Relaxed structures from a DFT study of the etch step (*N)2TiF2 + HF(g) + H2O(g) → (*N)TiF3 + *NH + H2O(g) (HF breaking the Ti-N back bond, with H2O as the proton's relay; once the site has reacted with 1 HF; Ti in place of the reacting Si atom; the site also has a dative bond to *NH2) on β-Si3N4(0001) with 6.0 NH2 and 6.0 NH per nm²

They can include metastable forms and reference structures, such as a clean host or a free molecule. Learned potentials proposed many of the starting structures, and made any amorphous part.

A slab (F3H47N68OSi44Ti), relaxed in r2SCAN+rVV10 with the first 60 atoms held:
164
Lattice="13.1581 0 0 -6.5791 11.3953 0 0 0 25" pbc="T T F"
H 10.907 0.976 6
H 6.859 1.361 6
H 1.971 1.461 6
H 4.328 4.775 6
H 0.28 5.159 6
H 8.55 5.26 6
H -2.251 8.573 6
H 6.859 8.958 6
H 1.971 9.058 6
H 4.546 1.866 6.36
H -0.657 2.727 6.36
H 9.269 3.005 6.359
H -2.033 5.664 6.36
H 5.922 6.525 6.36
H 2.689 6.803 6.359
H 4.546 9.463 6.36
H -0.657 10.323 6.36
H -3.89 10.602 6.359
N 8.772 0 7.197
Si 10.487 0.212 7.197
Si 7.731 1.379 7.197
Si 1.52 2.207 7.197
N -0.203 2.392 7.197
N 4.609 2.426 7.197
N 8.752 2.779 7.197
N 2.193 3.798 7.197
Si 3.908 4.011 7.197
Si 1.152 5.177 7.197
Si 8.099 6.006 7.197
N -1.97 6.225 7.197
N 6.376 6.191 7.197
N 2.173 6.577 7.197
N -4.386 7.597 7.197
Si -2.672 7.809 7.197
Si 7.731 8.975 7.197
Si 1.52 9.804 7.197
N -0.203 9.989 7.197
N 4.609 10.023 7.197
N -4.406 10.375 7.197
N 4.386 0 8.649
N 10.985 1.02 8.649
N 1.97 1.372 8.649
N 6.783 1.406 8.649
Si 5.059 1.591 8.649
Si -1.152 2.42 8.649
Si 9.251 3.586 8.649
N -2.193 3.799 8.649
N 4.406 4.818 8.649
N 0.203 5.205 8.649
N 8.549 5.171 8.649
Si -1.52 5.389 8.649
Si 5.427 6.218 8.649
Si 2.672 7.384 8.649
N 4.386 7.597 8.649
N -2.173 8.617 8.649
N 1.97 8.969 8.649
N 6.782 9.003 8.649
Si 5.059 9.188 8.649
Si -1.152 10.017 8.649
Si -3.908 11.183 8.649
Si 10.498 0.202 10.106
Si 7.736 1.378 10.094
N -0.223 2.397 10.111
N 4.615 2.414 10.092
N 8.752 2.78 10.082
N 2.193 3.779 10.136
Si 3.906 3.998 10.098
Si 1.166 5.172 10.101
Si 8.079 6.008 10.097
N -1.955 6.223 10.085
N 6.357 6.198 10.093
N 2.182 6.586 10.095
N 8.773 7.591 10.127
Si -2.666 7.801 10.099
Si 7.745 8.982 10.094
Si 1.507 9.807 10.099
N -0.218 9.987 10.096
N 4.632 10.017 10.103
N -4.384 10.369 10.088
N 2.202 11.394 10.122
Si 1.514 2.176 10.16
N 6.792 1.4 11.541
Si 5.074 1.59 11.549
Si -1.219 2.445 11.518
Si 9.221 3.604 11.527
N 4.389 4.824 11.539
N 8.508 5.163 11.542
Si -1.496 5.395 11.534
Si 2.672 7.41 11.549
N 1.962 8.982 11.548
N 10.991 1.006 11.581
N 1.909 1.328 11.614
N 10.927 3.829 11.577
N 0.221 5.194 11.554
Si 5.412 6.209 11.553
N -2.168 8.588 11.557
N 6.808 8.998 11.557
Si 5.089 9.188 11.561
Si -1.167 9.999 11.557
Si -3.912 11.186 11.555
N 4.392 7.611 11.658
N -2.192 11.394 11.651
N 4.626 2.504 12.917
N 8.739 2.716 12.905
N -1.983 6.234 12.929
N 6.417 6.188 12.935
N 2.157 6.573 12.939
N -0.17 9.98 12.944
N -4.356 10.216 12.924
Si 10.422 0.22 13.04
Si 7.703 1.359 13.007
N -0.367 2.579 13.044
Si 3.899 4.045 13.008
Si 1.158 5.2 13.028
Si 8.106 5.952 13.021
Si -2.658 7.792 13.02
Si 7.749 8.849 13.003
Si 1.525 9.785 13.021
N 4.634 10.098 12.953
N 2.155 11.384 13.134
N 2.19 3.826 13.163
N 8.802 7.518 13.17
H -0.459 3.534 13.415
H 6.322 11.368 13.43
Ti 1.62 2.053 13.498
H -2.332 5.596 13.639
H 2.9 6.538 13.636
H 6.061 6.819 13.65
H -3.593 10.183 13.603
H -0.525 10.631 13.642
H 4.357 1.877 13.67
H -0.95 2.066 13.728
H 9.358 2.898 13.684
H 4.314 9.464 13.685
H -5.373 11.071 13.771
O 0.441 0.296 14.025
F 2.89 1.061 14.385
N 6.758 1.306 14.443
N 4.3 4.931 14.434
N 0.178 5.122 14.426
N 8.639 5.117 14.44
N -2.245 8.68 14.436
N 6.773 8.772 14.43
N 2.12 9.008 14.435
N 10.887 1.016 14.5
H -1.276 8.892 14.616
H 6.122 2.051 14.678
H 8.169 4.257 14.684
H 5.271 5.091 14.653
H -0.439 5.87 14.691
H 1.818 8.072 14.658
H 6.225 9.569 14.712
H 11.651 0.716 15.099
H 10.146 1.37 15.085
H 0.474 4.52 15.183
H 7.294 8.437 15.229
H 7.189 0.901 15.261
F 0.998 2.557 15.298
H 3.774 4.653 15.253
H 8.721 5.712 15.253
H -2.743 8.443 15.281
H 2.189 9.588 15.259
H 0.21 1.68 16.195
F -0.387 1.153 16.742

A slab (F3H47N68OSi44Ti), relaxed in r2SCAN+rVV10 with the first 60 atoms held:
164
Lattice="13.1581 0 0 -6.5791 11.3953 0 0 0 25" pbc="T T F"
H 10.907 0.976 6
H 6.859 1.361 6
H 1.971 1.461 6
H 4.328 4.775 6
H 0.28 5.159 6
H 8.55 5.26 6
H -2.251 8.573 6
H 6.859 8.958 6
H 1.971 9.058 6
H 4.546 1.866 6.36
H -0.657 2.727 6.36
H 9.269 3.005 6.359
H -2.033 5.664 6.36
H 5.922 6.525 6.36
H 2.689 6.803 6.359
H 4.546 9.463 6.36
H -0.657 10.323 6.36
H -3.89 10.602 6.359
N 8.772 0 7.197
Si 10.487 0.212 7.197
Si 7.731 1.379 7.197
Si 1.52 2.207 7.197
N -0.203 2.392 7.197
N 4.609 2.426 7.197
N 8.752 2.779 7.197
N 2.193 3.798 7.197
Si 3.908 4.011 7.197
Si 1.152 5.177 7.197
Si 8.099 6.006 7.197
N -1.97 6.225 7.197
N 6.376 6.191 7.197
N 2.173 6.577 7.197
N -4.386 7.597 7.197
Si -2.672 7.809 7.197
Si 7.731 8.975 7.197
Si 1.52 9.804 7.197
N -0.203 9.989 7.197
N 4.609 10.023 7.197
N -4.406 10.375 7.197
N 4.386 0 8.649
N 10.985 1.02 8.649
N 1.97 1.372 8.649
N 6.783 1.406 8.649
Si 5.059 1.591 8.649
Si -1.152 2.42 8.649
Si 9.251 3.586 8.649
N -2.193 3.799 8.649
N 4.406 4.818 8.649
N 0.203 5.205 8.649
N 8.549 5.171 8.649
Si -1.52 5.389 8.649
Si 5.427 6.218 8.649
Si 2.672 7.384 8.649
N 4.386 7.597 8.649
N -2.173 8.617 8.649
N 1.97 8.969 8.649
N 6.782 9.003 8.649
Si 5.059 9.188 8.649
Si -1.152 10.017 8.649
Si -3.908 11.183 8.649
Si 10.5 0.196 10.107
Si 7.744 1.381 10.096
Si 1.515 2.203 10.126
N -0.219 2.399 10.103
N 4.62 2.418 10.09
N 8.754 2.792 10.093
N 2.194 3.794 10.134
Si 3.911 4.003 10.103
Si 1.159 5.18 10.104
Si 8.077 6.008 10.099
N -1.949 6.225 10.091
N 6.354 6.188 10.097
N 2.171 6.589 10.094
N 8.771 7.591 10.123
Si -2.669 7.803 10.101
Si 7.738 8.977 10.101
Si 1.508 9.801 10.104
N -0.216 9.987 10.094
N 4.624 10.01 10.096
N -4.384 10.364 10.088
N 2.203 11.391 10.125
N 6.809 1.398 11.546
Si 5.094 1.594 11.542
Si -1.211 2.436 11.516
Si 9.221 3.62 11.547
Si -3.897 11.176 11.54
N 4.396 0.007 11.643
N 10.998 0.998 11.579
N 1.95 1.34 11.554
N 10.935 3.825 11.611
N 4.378 4.817 11.554
N 0.214 5.174 11.564
N 8.517 5.19 11.558
Si -1.505 5.402 11.551
Si 5.406 6.203 11.559
Si 2.665 7.395 11.556
N 4.383 7.597 11.643
N -2.183 8.614 11.554
N 1.95 8.968 11.557
N 6.802 9.017 11.557
Si 5.084 9.176 11.551
Si -1.161 10.007 11.555
N 4.654 2.509 12.902
N 8.742 2.729 12.927
N 6.41 6.216 12.941
N -2.022 6.266 12.929
N 2.172 6.508 12.933
N -0.161 9.999 12.939
N 4.581 10.039 12.933
Si 10.461 0.187 13.037
Si 7.721 1.359 13.017
N -0.281 2.485 12.997
Si 3.902 4.031 13.034
Si 1.158 5.138 13.029
Si 8.105 6.034 13.018
Si -2.685 7.842 13.025
Si 7.715 8.992 13.036
Si 1.532 9.792 13.025
N -4.454 10.394 12.962
N 2.184 3.744 13.222
N -4.391 7.624 13.173
N 2.181 11.389 13.163
Ti 1.719 1.909 13.383
H -0.367 3.405 13.464
H -2.414 5.634 13.625
H 2.917 6.481 13.629
H 6.053 6.87 13.636
H 4.217 9.402 13.64
H -0.533 10.63 13.645
H -0.822 1.917 13.659
H 4.465 1.894 13.686
H 9.411 2.848 13.678
H -3.768 10.444 13.713
N 6.761 1.309 14.45
N 0.141 5.044 14.412
N 8.665 5.199 14.43
N -2.244 8.72 14.438
N 6.725 8.891 14.446
N 2.103 8.976 14.429
N 10.97 0.946 14.5
F 3.065 1.228 14.51
N 4.29 4.908 14.453
H 8.236 4.307 14.629
H -0.522 5.791 14.557
H 1.795 8.035 14.618
H -1.265 8.878 14.624
H 6.128 9.681 14.641
H 6.187 2.099 14.703
H 5.246 5.137 14.672
H 11.85 0.718 14.946
F 0.673 1.206 14.884
H 10.278 1.221 15.178
H 7.203 0.899 15.259
H 3.717 4.735 15.271
H 0.64 4.804 15.265
H 8.679 5.773 15.262
H -2.745 8.471 15.278
H 7.244 8.638 15.277
H 2.166 9.528 15.272
H 1.429 1.623 16.315
H 2.907 1.63 16.525
F 2.139 4.365 16.599
H 2.12 3.387 16.783
O 2.102 1.943 16.958

A slab (F3H45N68Si44Ti), relaxed in r2SCAN+rVV10 with the first 60 atoms held:
161
Lattice="13.1581 0 0 -6.5791 11.3953 0 0 0 25" pbc="T T F"
H 10.907 0.976 6
H 6.859 1.361 6
H 1.971 1.461 6
H 4.328 4.775 6
H 0.28 5.159 6
H 8.55 5.26 6
H -2.251 8.573 6
H 6.859 8.958 6
H 1.971 9.058 6
H 4.546 1.866 6.36
H -0.657 2.727 6.36
H 9.269 3.005 6.359
H -2.033 5.664 6.36
H 5.922 6.525 6.36
H 2.689 6.803 6.359
H 4.546 9.463 6.36
H -0.657 10.323 6.36
H -3.89 10.602 6.359
N 8.772 0 7.197
Si 10.487 0.212 7.197
Si 7.731 1.379 7.197
Si 1.52 2.207 7.197
N -0.203 2.392 7.197
N 4.609 2.426 7.197
N 8.752 2.779 7.197
N 2.193 3.798 7.197
Si 3.908 4.011 7.197
Si 1.152 5.177 7.197
Si 8.099 6.006 7.197
N -1.97 6.225 7.197
N 6.376 6.191 7.197
N 2.173 6.577 7.197
N -4.386 7.597 7.197
Si -2.672 7.809 7.197
Si 7.731 8.975 7.197
Si 1.52 9.804 7.197
N -0.203 9.989 7.197
N 4.609 10.023 7.197
N -4.406 10.375 7.197
N 4.386 0 8.649
N 10.985 1.02 8.649
N 1.97 1.372 8.649
N 6.783 1.406 8.649
Si 5.059 1.591 8.649
Si -1.152 2.42 8.649
Si 9.251 3.586 8.649
N -2.193 3.799 8.649
N 4.406 4.818 8.649
N 0.203 5.205 8.649
N 8.549 5.171 8.649
Si -1.52 5.389 8.649
Si 5.427 6.218 8.649
Si 2.672 7.384 8.649
N 4.386 7.597 8.649
N -2.173 8.617 8.649
N 1.97 8.969 8.649
N 6.782 9.003 8.649
Si 5.059 9.188 8.649
Si -1.152 10.017 8.649
Si -3.908 11.183 8.649
N 8.771 0.009 10.115
Si 10.487 0.196 10.097
Si 7.738 1.395 10.099
N -0.223 2.397 10.097
N 4.61 2.418 10.089
N 8.758 2.799 10.095
Si 3.905 4.002 10.108
Si 1.161 5.181 10.119
Si 8.082 6.007 10.096
N -1.947 6.217 10.1
N 6.36 6.194 10.09
N 2.18 6.59 10.096
N 8.771 7.59 10.126
Si -2.666 7.8 10.1
Si 7.736 8.974 10.098
Si 1.508 9.816 10.093
N -0.214 9.989 10.087
N 4.62 10.016 10.092
N -4.36 10.337 10.072
Si 1.508 2.172 10.161
N 2.186 3.777 10.177
N 6.795 1.425 11.545
Si -1.223 2.403 11.499
N 4.384 4.834 11.55
Si 5.412 6.224 11.547
Si 2.676 7.436 11.538
N -2.176 8.618 11.549
N 1.956 9 11.543
Si -1.149 10.01 11.548
Si -3.87 11.167 11.501
N 4.407 0.007 11.63
N 10.971 0.996 11.561
N 1.879 1.26 11.592
Si 5.079 1.607 11.55
Si 9.229 3.619 11.554
N 10.953 3.812 11.638
N 0.236 5.222 11.597
N 8.535 5.193 11.551
Si -1.491 5.396 11.566
N 4.394 7.619 11.633
N 6.8 9.055 11.56
Si 5.075 9.207 11.564
H 0.526 3.166 12.695
N -0.159 2.431 12.873
N 4.603 2.504 12.911
N 8.729 2.75 12.936
N 6.433 6.236 12.912
N -2.018 6.264 12.94
N 2.17 6.629 12.943
N -0.161 10.005 12.935
N 4.528 10.057 12.938
Si 10.448 0.232 13.039
Si 7.703 1.381 13.018
Si 3.942 4.065 13.037
Si 8.122 6.045 13.002
Si -2.669 7.842 13.017
Si 7.707 8.98 13.034
Si 1.534 9.815 13.018
N -4.422 10.408 12.974
Si 1.158 5.283 13.094
N -4.374 7.639 13.149
N 8.746 0.018 13.161
N 2.229 3.927 13.32
Ti 1.392 1.136 13.551
H 4.238 1.874 13.623
H 9.477 2.737 13.626
H -2.453 5.64 13.619
H 2.912 6.618 13.64
H 6.067 6.866 13.623
H 4.15 9.419 13.636
H -3.643 10.307 13.631
H -0.513 10.675 13.619
H -0.666 2.705 13.71
F 0.067 0.07 14.127
H 2.061 3.511 14.238
F 3.001 0.993 14.446
N 10.831 1.185 14.437
N 6.717 1.299 14.426
N 4.444 4.936 14.441
N 8.685 5.224 14.417
N -2.256 8.755 14.416
N 6.724 8.798 14.435
N 2.088 9.021 14.449
N 0.248 5.273 14.536
H 6.047 2.026 14.622
H 8.345 4.285 14.568
H 5.428 5.054 14.629
H -0.595 5.816 14.617
H -1.285 8.961 14.596
H 1.736 8.1 14.663
H 6.133 9.576 14.684
H 11.745 1.076 14.854
F 0.986 2.228 15.065
H 0.257 4.457 15.131
H 10.122 1.131 15.154
H 7.242 8.48 15.243
H 7.156 0.951 15.265
H 3.921 4.753 15.284
H 8.645 5.768 15.268
H -2.748 8.508 15.263
H 2.101 9.609 15.27

A slab (F3H45N68Si44Ti), relaxed in r2SCAN+rVV10 with the first 60 atoms held:
161
Lattice="13.1581 0 0 -6.5791 11.3953 0 0 0 25" pbc="T T F"
H 10.907 0.976 6
H 6.859 1.361 6
H 1.971 1.461 6
H 4.328 4.775 6
H 0.28 5.159 6
H 8.55 5.26 6
H -2.251 8.573 6
H 6.859 8.958 6
H 1.971 9.058 6
H 4.546 1.866 6.36
H -0.657 2.727 6.36
H 9.268 3.005 6.359
H -2.033 5.664 6.36
H 5.922 6.525 6.36
H 2.69 6.803 6.359
H 4.546 9.463 6.36
H -0.657 10.323 6.36
H -3.89 10.602 6.359
N 8.772 0 7.197
Si 10.487 0.212 7.197
Si 7.731 1.378 7.197
Si 1.52 2.207 7.197
N -0.203 2.392 7.197
N 4.609 2.426 7.197
N 8.752 2.779 7.197
N 2.193 3.798 7.197
Si 3.908 4.011 7.197
Si 1.152 5.177 7.197
Si 8.099 6.006 7.197
N -1.97 6.225 7.197
N 6.376 6.19 7.197
N 2.173 6.577 7.197
N -4.386 7.597 7.197
Si -2.672 7.809 7.197
Si 7.731 8.975 7.197
Si 1.52 9.804 7.197
N -0.203 9.989 7.197
N 4.609 10.023 7.197
N -4.406 10.375 7.197
N 4.386 0 8.649
N 10.985 1.02 8.649
N 1.97 1.372 8.649
N 6.782 1.406 8.649
Si 5.059 1.591 8.649
Si -1.152 2.42 8.649
Si 9.251 3.586 8.649
N -2.193 3.798 8.649
N 4.406 4.818 8.649
N 0.203 5.205 8.649
N 8.549 5.171 8.649
Si -1.52 5.39 8.649
Si 5.427 6.218 8.649
Si 2.672 7.384 8.649
N 4.386 7.597 8.649
N -2.173 8.617 8.649
N 1.97 8.969 8.649
N 6.782 9.003 8.649
Si 5.059 9.188 8.649
Si -1.152 10.017 8.649
Si -3.908 11.183 8.649
N 8.775 0.007 10.126
Si 10.495 0.202 10.108
Si 7.738 1.395 10.101
Si 1.514 2.217 10.091
N -0.217 2.406 10.105
N 4.629 2.418 10.092
N 8.769 2.794 10.1
N 2.199 3.806 10.143
Si 3.922 3.998 10.109
Si 1.163 5.188 10.094
Si 8.084 6.004 10.1
N -1.958 6.212 10.096
N 6.357 6.181 10.097
N 2.175 6.596 10.102
N 8.772 7.589 10.114
Si -2.67 7.8 10.104
Si 7.737 8.974 10.1
Si 1.507 9.812 10.099
N -0.216 9.986 10.094
N 4.619 10.012 10.097
N -4.391 10.369 10.097
N 2.012 1.351 11.459
N 0.212 5.196 11.55
N 6.795 8.984 11.548
N 10.994 1.005 11.574
N 6.792 1.429 11.551
Si 5.071 1.577 11.55
Si -1.159 2.414 11.556
Si 9.246 3.606 11.564
N 4.406 4.798 11.569
N 8.547 5.182 11.551
Si -1.511 5.397 11.56
Si 5.416 6.203 11.562
Si 2.665 7.42 11.557
N -2.178 8.6 11.556
N 1.961 8.989 11.551
Si 5.084 9.178 11.554
Si -1.158 9.991 11.56
Si -3.895 11.182 11.551
N -2.181 3.799 11.684
N 4.383 7.594 11.655
N -2.176 11.382 11.651
H 2.232 1.987 12.221
N 4.533 2.435 12.928
N 8.735 2.734 12.941
N 6.435 6.213 12.932
N -2.005 6.257 12.948
N -0.153 9.991 12.94
N 4.592 10.056 12.938
N -4.474 10.382 12.949
Si 10.458 0.205 13.033
H 0.256 1.379 12.996
Si 7.709 1.366 13.016
N -0.202 2.295 13.046
Si 1.173 5.184 12.971
Si 8.129 6.032 13.008
N 2.137 6.584 12.962
Si -2.675 7.836 13.046
Si 7.718 8.977 13.026
Si 1.538 9.805 13.022
N 8.755 0.005 13.15
Si 3.921 4.027 13.051
N -4.383 7.623 13.135
N 2.221 3.874 13.279
H 4.15 1.803 13.624
H -2.498 5.645 13.601
H 2.916 6.497 13.617
H 6.079 6.857 13.636
H 4.222 9.424 13.646
H -0.513 10.635 13.641
H -0.947 2.218 13.744
H 9.447 2.764 13.664
H -4.338 10.92 13.796
N 6.718 1.292 14.426
N 0.224 4.946 14.447
N 4.409 4.916 14.44
H -0.782 5.032 14.392
N 8.717 5.222 14.418
N 6.749 8.89 14.449
N 2.129 9.018 14.438
N 10.831 1.017 14.512
N -2.187 8.525 14.537
F 2.161 1.402 14.606
H 6.066 2.043 14.6
H 8.341 4.313 14.643
H 5.389 5.096 14.592
H 1.826 8.078 14.637
H -1.204 8.746 14.61
H 6.107 9.642 14.649
Ti 1.291 3 14.744
H -2.727 9.31 14.873
H 11.712 1.012 15.007
H 10.077 1.025 15.183
H 0.527 5.526 15.224
H 8.796 5.806 15.239
H 7.177 0.997 15.275
H 3.927 4.66 15.293
H 7.252 8.608 15.279
H 2.151 9.588 15.271
F -0.166 2.458 15.737
F 2.209 3.728 16.111

A slab (F3H45N68Si44Ti), relaxed in r2SCAN+rVV10 with the first 60 atoms held:
161
Lattice="13.1581 0 0 -6.5791 11.3953 0 0 0 25" pbc="T T F"
H 10.907 0.976 6
H 6.859 1.361 6
H 1.971 1.461 6
H 4.328 4.775 6
H 0.28 5.159 6
H 8.55 5.26 6
H -2.251 8.573 6
H 6.859 8.958 6
H 1.971 9.058 6
H 4.546 1.866 6.36
H -0.657 2.727 6.36
H 9.269 3.005 6.359
H -2.033 5.664 6.36
H 5.922 6.525 6.36
H 2.689 6.803 6.359
H 4.546 9.463 6.36
H -0.657 10.323 6.36
H -3.89 10.602 6.359
N 8.772 0 7.197
Si 10.487 0.212 7.197
Si 7.731 1.379 7.197
Si 1.52 2.207 7.197
N -0.203 2.392 7.197
N 4.609 2.426 7.197
N 8.752 2.779 7.197
N 2.193 3.798 7.197
Si 3.908 4.011 7.197
Si 1.152 5.177 7.197
Si 8.099 6.006 7.197
N -1.97 6.225 7.197
N 6.376 6.191 7.197
N 2.173 6.577 7.197
N -4.386 7.597 7.197
Si -2.672 7.809 7.197
Si 7.731 8.975 7.197
Si 1.52 9.804 7.197
N -0.203 9.989 7.197
N 4.609 10.023 7.197
N -4.406 10.375 7.197
N 4.386 0 8.649
N 10.985 1.02 8.649
N 1.97 1.372 8.649
N 6.783 1.406 8.649
Si 5.059 1.591 8.649
Si -1.152 2.42 8.649
Si 9.251 3.586 8.649
N -2.193 3.799 8.649
N 4.406 4.818 8.649
N 0.203 5.205 8.649
N 8.549 5.171 8.649
Si -1.52 5.389 8.649
Si 5.427 6.218 8.649
Si 2.672 7.384 8.649
N 4.386 7.597 8.649
N -2.173 8.617 8.649
N 1.97 8.969 8.649
N 6.782 9.003 8.649
Si 5.059 9.188 8.649
Si -1.152 10.017 8.649
Si -3.908 11.183 8.649
Si 10.475 0.199 10.097
Si 7.721 1.395 10.114
Si 1.51 2.225 10.093
N -0.22 2.405 10.105
N 4.619 2.405 10.103
N 8.746 2.798 10.101
Si 1.17 5.184 10.095
Si 8.098 6.006 10.101
N -1.984 6.209 10.081
N 6.386 6.239 10.069
N 2.203 6.571 10.084
N -4.383 7.593 10.133
Si -2.67 7.801 10.097
Si 7.737 8.978 10.1
Si 1.509 9.794 10.102
N -0.212 9.98 10.088
N 4.608 10.013 10.089
N -4.39 10.365 10.085
N 2.174 11.393 10.132
N 2.226 3.814 10.202
Si 3.963 4.008 10.16
N 2.035 1.34 11.442
N 10.96 0.995 11.544
Si 5.034 1.542 11.543
N 0.179 5.23 11.521
Si -1.545 5.387 11.54
Si 5.48 6.274 11.541
Si 2.695 7.372 11.541
N -2.167 8.602 11.54
N 1.949 8.925 11.542
Si -1.141 9.977 11.549
Si -3.894 11.163 11.539
N 6.766 1.433 11.581
Si -1.184 2.391 11.574
Si 9.234 3.592 11.573
N 4.636 4.758 11.613
N 8.514 5.176 11.578
N 4.399 7.609 11.628
N 6.807 9.052 11.556
Si 5.088 9.205 11.551
N -2.176 11.351 11.645
N 10.952 3.795 11.665
H 2.446 1.961 12.127
N 8.744 2.678 12.944
N -2.01 6.283 12.91
N 2.233 6.407 12.88
N 6.465 6.378 12.923
N -0.139 9.956 12.927
N 4.598 10.057 12.941
Si 10.48 0.217 13.025
Si 7.729 1.28 13.031
H 0.53 1.695 12.996
N -0.317 2.242 13.022
N 4.378 2.373 12.952
Si 1.019 5.245 12.993
Si 8.155 6.087 13.023
Si -2.659 7.859 13.021
Si 7.728 9.026 13.036
Si 1.554 9.746 13.012
N -4.43 10.41 12.972
F 1.789 3.764 13.118
N 2.202 11.328 13.127
Si 4.863 4.065 13.21
N -4.361 7.674 13.168
H 9.505 2.612 13.625
H 7.189 3.666 13.56
H -2.388 5.661 13.623
H 2.967 6.253 13.573
H 6.128 7.062 13.6
H 4.22 9.419 13.64
H -0.523 10.578 13.635
H 4.795 1.8 13.7
H -0.284 3.015 13.669
H -3.717 10.426 13.697
N 6.327 3.864 14.058
N 6.741 1.156 14.436
N 0.104 5.165 14.413
N 8.807 5.323 14.431
N -2.206 8.724 14.438
N 2.127 8.907 14.399
N 6.74 8.931 14.449
N 10.776 1.088 14.482
N 3.836 4.563 14.495
H -0.523 5.922 14.628
H 1.879 7.942 14.557
H 6.127 9.713 14.629
H 11.709 1.396 14.704
Ti 2.98 3.076 14.712
H 8.651 4.366 14.7
H 6.481 4.633 14.691
H -1.233 8.869 14.655
H 6.397 2.022 14.842
H 7.068 0.522 15.15
H 0.51 4.72 15.227
H 8.924 5.919 15.236
H 10.263 0.765 15.289
H -2.755 8.55 15.266
H 7.246 8.677 15.287
H 2.19 9.426 15.262
F 3.947 1.842 15.635
F 1.528 3.253 15.799

A slab (F3H45N68Si44Ti), relaxed in r2SCAN+rVV10 with the first 60 atoms held:
161
Lattice="13.1581 0 0 -6.5791 11.3953 0 0 0 25" pbc="T T F"
H 10.907 0.976 6
H 6.859 1.361 6
H 1.971 1.461 6
H 4.328 4.775 6
H 0.28 5.159 6
H 8.55 5.26 6
H -2.251 8.573 6
H 6.859 8.958 6
H 1.971 9.058 6
H 4.546 1.866 6.36
H -0.657 2.727 6.36
H 9.269 3.005 6.359
H -2.033 5.664 6.36
H 5.922 6.525 6.36
H 2.689 6.803 6.359
H 4.546 9.463 6.36
H -0.657 10.323 6.36
H -3.89 10.602 6.359
N 8.772 0 7.197
Si 10.487 0.212 7.197
Si 7.731 1.379 7.197
Si 1.52 2.207 7.197
N -0.203 2.392 7.197
N 4.609 2.426 7.197
N 8.752 2.779 7.197
N 2.193 3.798 7.197
Si 3.908 4.011 7.197
Si 1.152 5.177 7.197
Si 8.099 6.006 7.197
N -1.97 6.225 7.197
N 6.376 6.191 7.197
N 2.173 6.577 7.197
N -4.386 7.597 7.197
Si -2.672 7.809 7.197
Si 7.731 8.975 7.197
Si 1.52 9.804 7.197
N -0.203 9.989 7.197
N 4.609 10.023 7.197
N -4.406 10.375 7.197
N 4.386 0 8.649
N 10.985 1.02 8.649
N 1.97 1.372 8.649
N 6.783 1.406 8.649
Si 5.059 1.591 8.649
Si -1.152 2.42 8.649
Si 9.251 3.586 8.649
N -2.193 3.799 8.649
N 4.406 4.818 8.649
N 0.203 5.205 8.649
N 8.549 5.171 8.649
Si -1.52 5.389 8.649
Si 5.427 6.218 8.649
Si 2.672 7.384 8.649
N 4.386 7.597 8.649
N -2.173 8.617 8.649
N 1.97 8.969 8.649
N 6.782 9.003 8.649
Si 5.059 9.188 8.649
Si -1.152 10.017 8.649
Si -3.908 11.183 8.649
N 8.771 0.009 10.114
Si 10.487 0.196 10.097
Si 7.738 1.395 10.099
N -0.223 2.397 10.097
N 4.61 2.418 10.089
N 8.757 2.799 10.095
Si 3.904 4.002 10.108
Si 1.161 5.181 10.119
Si 8.082 6.007 10.096
N -1.947 6.217 10.1
N 6.36 6.194 10.09
N 2.179 6.59 10.097
N 8.771 7.59 10.126
Si -2.666 7.799 10.1
Si 7.736 8.974 10.098
Si 1.508 9.816 10.093
N -0.214 9.989 10.087
N 4.62 10.017 10.092
N -4.36 10.337 10.072
Si 1.508 2.171 10.161
N 2.186 3.777 10.177
N 6.795 1.425 11.545
Si -1.223 2.403 11.499
N 4.384 4.835 11.55
Si 5.412 6.223 11.547
Si 2.676 7.436 11.538
N -2.176 8.618 11.549
N 1.957 9 11.544
Si -1.148 10.01 11.548
Si -3.87 11.167 11.501
N 4.407 0.007 11.63
N 10.971 0.997 11.561
N 1.878 1.26 11.592
Si 5.079 1.607 11.551
Si 9.229 3.618 11.554
N 10.953 3.812 11.638
N 0.236 5.222 11.597
N 8.536 5.193 11.551
Si -1.491 5.396 11.566
N 4.394 7.619 11.633
N 6.8 9.054 11.56
Si 5.074 9.207 11.564
H 0.532 3.161 12.693
N -0.157 2.429 12.873
N 4.603 2.505 12.911
N 8.729 2.75 12.936
N 6.433 6.234 12.912
N -2.017 6.264 12.94
N 2.168 6.629 12.943
N -0.161 10.005 12.935
N 4.529 10.058 12.938
Si 10.448 0.233 13.038
Si 7.703 1.38 13.018
Si 3.942 4.066 13.037
Si 8.122 6.044 13.001
Si -2.669 7.842 13.017
Si 7.706 8.979 13.034
Si 1.535 9.815 13.019
N -4.424 10.408 12.974
Si 1.157 5.282 13.094
N -4.374 7.639 13.148
N 8.746 0.018 13.161
N 2.229 3.927 13.319
Ti 1.393 1.133 13.553
H 4.239 1.874 13.623
H 9.476 2.739 13.627
H -2.454 5.64 13.618
H 2.91 6.619 13.64
H 6.066 6.863 13.624
H 4.153 9.42 13.637
H -3.645 10.308 13.632
H -0.513 10.673 13.62
H -0.663 2.708 13.71
F 0.071 0.07 14.139
H 2.059 3.507 14.235
F 3.003 0.99 14.445
N 10.832 1.184 14.436
N 6.717 1.299 14.426
N 4.443 4.937 14.441
N 8.685 5.225 14.417
N -2.257 8.755 14.417
N 6.723 8.796 14.435
N 2.09 9.022 14.449
N 0.248 5.27 14.537
H 6.047 2.026 14.621
H 8.345 4.287 14.572
H 5.426 5.054 14.632
H -0.599 5.807 14.615
H -1.287 8.961 14.598
H 1.737 8.102 14.665
H 6.134 9.575 14.685
H 11.746 1.073 14.852
F 0.993 2.23 15.064
H 0.261 4.454 15.131
H 10.123 1.13 15.154
H 7.241 8.477 15.242
H 7.157 0.953 15.266
H 3.917 4.754 15.284
H 8.65 5.772 15.266
H -2.752 8.509 15.262
H 2.106 9.611 15.27
